Relaxed crystal structures

Sr3Zn8 (Immm), relaxed in r2SCAN:
{"group": "Immm", "cell": {"a": 4.365, "b": 4.416, "c": 26.056}, "sites": [["Sr", "2a", 0, 0, 0], ["Sr", "4j", 0.5, 0, 0.3493], ["Zn", "4i", 0, 0, 0.2494], ["Zn", "4i", 0, 0, 0.4498], ["Zn", "4j", 0.5, 0, 0.1006], ["Zn", "4j", 0.5, 0, 0.1993]]}

SrCa2Zn4 (Immm), relaxed in r2SCAN:
{"group": "Immm", "cell": {"a": 4.232, "b": 4.474, "c": 19.035}, "sites": [["Sr", "2a", 0, 0, 0], ["Ca", "4j", 0.5, 0, 0.3124], ["Zn", "4i", 0, 0, 0.432], ["Zn", "4j", 0.5, 0, 0.1378]]}

SrCa2Zn4 (Immm), relaxed in LDA:
{"group": "Immm", "cell": {"a": 4.025, "b": 4.393, "c": 18.578}, "sites": [["Sr", "2a", 0, 0, 0], ["Ca", "4j", 0.5, 0, 0.3115], ["Zn", "4i", 0, 0, 0.4319], ["Zn", "4j", 0.5, 0, 0.1387]]}

Sr2Zn5Si3 (P4mm), relaxed in r2SCAN:
{"group": "P4mm", "cell": {"a": 4.244, "c": 10.594}, "sites": [["Sr", "1a", 0, 0, 0], ["Sr", "1b", 0.5, 0.5, 0.4931], ["Zn", "1a", 0, 0, 0.6123], ["Zn", "2c", 0.5, 0, 0.2447], ["Zn", "2c", 0.5, 0, 0.7501], ["Si", "1a", 0, 0, 0.3778], ["Si", "1b", 0.5, 0.5, 0.1116], ["Si", "1b", 0.5, 0.5, 0.8832]]}

Sr2Zn7Al (P-4m2), relaxed in r2SCAN:
{"group": "P-4m2", "cell": {"a": 4.301, "c": 10.875}, "sites": [["Sr", "2g", 0, 0.5, 0.2465], ["Zn", "1a", 0, 0, 0], ["Zn", "1b", 0.5, 0.5, 0], ["Zn", "1c", 0.5, 0.5, 0.5], ["Zn", "2g", 0, 0.5, 0.6342], ["Zn", "2g", 0, 0.5, 0.8731], ["Al", "1d", 0, 0, 0.5]]}

Sr2Zn6Si3 (P-62m), relaxed in r2SCAN:
{"group": "P-62m", "cell": {"a": 7.616, "c": 4.199}, "sites": [["Sr", "2c", "1/3", "2/3", 0], ["Zn", "3f", 0.1884, 0, 0], ["Zn", "3g", 0.6956, 0, 0.5], ["Si", "3g", 0.3562, 0, 0.5]]}

Sr3Ni4Zn4 (I-43m), relaxed in r2SCAN:
{"group": "I-43m", "cell": {"a": 7.524}, "sites": [["Sr", "6b", 0, 0.5, 0.5], ["Ni", "8c", 0.1148, 0.1148, 0.1148], ["Zn", "8c", 0.3003, 0.3003, 0.3003]]}

Sr3Ni4Zn4 (Immm), relaxed in r2SCAN:
{"group": "Immm", "cell": {"a": 13.955, "b": 6.915, "c": 4.306}, "sites": [["Sr", "2d", 0.5, 0, 0.5], ["Sr", "4e", 0.1285, 0, 0], ["Zn", "8n", 0.3307, 0.1865, 0], ["Ni", "4f", 0.2179, 0.5, 0], ["Ni", "4h", 0, 0.1666, 0.5]]}

SrMg2Zn4 (Immm), relaxed in r2SCAN:
{"group": "Immm", "cell": {"a": 3.608, "b": 4.403, "c": 18.406}, "sites": [["Sr", "2a", 0, 0, 0], ["Mg", "4j", 0.5, 0, 0.301], ["Zn", "4i", 0, 0, 0.4203], ["Zn", "4j", 0.5, 0, 0.1492]]}
